Relaxed surfaces of Pd3Be2I (I4/mmm)

Miller indices refer to the conventional cell with roughly a = 4.0 Å, c = 24.5 Å. A slab's termination, or an adsorbate's site, needn't be the most stable one. Unless it was free, the lattice is the bulk crystal's, which may come from another functional.

A (001) slab (4 Be, 2 I and 6 Pd atoms), relaxed in RPBE:
12
Lattice="3.9754 0 0 0 3.9754 0 0 0 24.0674" pbc="T T F"
I 0 0 7.087
Pd 1.988 0 9.221
Pd 0 1.988 9.221
Be 1.988 1.988 10.542
Be 0 0 10.55
Pd 1.988 0 12.034
Pd 0 1.988 12.034
Be 0 0 13.517
Be 1.988 1.988 13.526
Pd 1.988 0 14.846
Pd 0 1.988 14.846
I 0 0 16.98

A (001) slab with H added as an adsorbate (8 Be, 1 H, 4 I and 12 Pd atoms), relaxed in RPBE with the first 18 atoms held:
25
Lattice="3.9754 3.9754 0 -3.9754 3.9754 0 0 0 24.0674" pbc="T T F"
I 0 0 5.837
I 0 3.975 5.837
Pd 0 1.988 7.971
Pd -1.988 3.975 7.971
Pd 1.988 3.975 7.971
Pd 0 5.963 7.971
Be 0 0 9.3
Be -1.988 1.988 9.292
Be 1.988 1.988 9.292
Be 0 3.975 9.3
Pd 0 1.988 10.784
Pd -1.988 3.975 10.784
Pd 1.988 3.975 10.784
Pd 0 5.963 10.784
Be 0 0 12.267
Be -1.988 1.988 12.276
Be 1.988 1.988 12.276
Be 0 3.975 12.267
Pd -0.001 1.998 13.644
Pd -1.995 3.988 13.624
Pd 1.978 3.976 13.644
Pd -0.012 5.971 13.624
H -1.882 1.882 13.908
I -3.927 3.927 15.844
I 0.015 3.96 15.841

A (001) slab with H added as an adsorbate (8 Be, 1 H, 4 I and 12 Pd atoms), relaxed in RPBE with the first 18 atoms held:
25
Lattice="3.9754 3.9754 0 -3.9754 3.9754 0 0 0 24.0674" pbc="T T F"
I 0 0 5.837
I 0 3.975 5.837
Pd 0 1.988 7.971
Pd -1.988 3.975 7.971
Pd 1.988 3.975 7.971
Pd 0 5.963 7.971
Be 0 0 9.3
Be -1.988 1.988 9.292
Be 1.988 1.988 9.292
Be 0 3.975 9.3
Pd 0 1.988 10.784
Pd -1.988 3.975 10.784
Pd 1.988 3.975 10.784
Pd 0 5.963 10.784
Be 0 0 12.267
Be -1.988 1.988 12.276
Be 1.988 1.988 12.276
Be 0 3.975 12.267
Pd -0.002 1.988 13.579
Pd -1.988 3.977 13.569
Pd 1.988 3.972 13.569
Pd 0.002 5.963 13.579
I -1.988 3.899 16.257
I 1.987 4.039 16.259
H 1.989 5.949 16.375

A (001) slab with S added as an adsorbate (8 Be, 4 I, 12 Pd and 1 S atoms), relaxed in RPBE with the first 18 atoms held:
25
Lattice="3.9754 3.9754 0 -3.9754 3.9754 0 0 0 24.0674" pbc="T T F"
I 0 0 5.837
I 0 3.975 5.837
Pd 0 1.988 7.971
Pd -1.988 3.975 7.971
Pd 1.988 3.975 7.971
Pd 0 5.963 7.971
Be 0 0 9.3
Be -1.988 1.988 9.292
Be 1.988 1.988 9.292
Be 0 3.975 9.3
Pd 0 1.988 10.784
Pd -1.988 3.975 10.784
Pd 1.988 3.975 10.784
Pd 0 5.963 10.784
Be 0 0 12.267
Be -1.988 1.988 12.276
Be 1.988 1.988 12.276
Be 0 3.975 12.267
Pd -0.002 1.985 13.613
Pd -1.997 3.965 13.575
Pd 1.991 3.977 13.613
Pd 0.011 5.973 13.575
S -0.982 0.982 15.879
I -2.97 2.97 16.054
I 1.007 2.968 16.136

A (001) slab with S added as an adsorbate (8 Be, 4 I, 12 Pd and 1 S atoms), relaxed in RPBE with the first 18 atoms held:
25
Lattice="3.9754 3.9754 0 -3.9754 3.9754 0 0 0 24.0674" pbc="T T F"
I 0 0 5.837
I 0 3.975 5.837
Pd 0 1.988 7.971
Pd -1.988 3.975 7.971
Pd 1.988 3.975 7.971
Pd 0 5.963 7.971
Be 0 0 9.3
Be -1.988 1.988 9.292
Be 1.988 1.988 9.292
Be 0 3.975 9.3
Pd 0 1.988 10.784
Pd -1.988 3.975 10.784
Pd 1.988 3.975 10.784
Pd 0 5.963 10.784
Be 0 0 12.267
Be -1.988 1.988 12.276
Be 1.988 1.988 12.276
Be 0 3.975 12.267
Pd -0.001 1.972 13.579
Pd -1.981 3.978 13.623
Pd 2.003 3.977 13.579
Pd -0.003 5.956 13.623
I -0.122 0.122 15.683
I -0.209 4.184 16.02
S -1.378 5.354 17.694

A (001) slab (8 Be, 4 I and 12 Pd atoms), relaxed in RPBE with the first 18 atoms held:
24
Lattice="3.9754 3.9754 0 -3.9754 3.9754 0 0 0 24.0674" pbc="T T F"
I 0 0 5.837
I 0 3.975 5.837
Pd 0 1.988 7.971
Pd -1.988 3.975 7.971
Pd 1.988 3.975 7.971
Pd 0 5.963 7.971
Be 0 0 9.3
Be -1.988 1.988 9.292
Be 1.988 1.988 9.292
Be 0 3.975 9.3
Pd 0 1.988 10.784
Pd -1.988 3.975 10.784
Pd 1.988 3.975 10.784
Pd 0 5.963 10.784
Be 0 0 12.267
Be -1.988 1.988 12.276
Be 1.988 1.988 12.276
Be 0 3.975 12.267
Pd 0.015 2.001 13.597
Pd -2.001 3.96 13.597
Pd 1.974 3.961 13.597
Pd 0.015 5.976 13.597
I -2.96 2.96 15.993
I 1.009 2.966 15.993
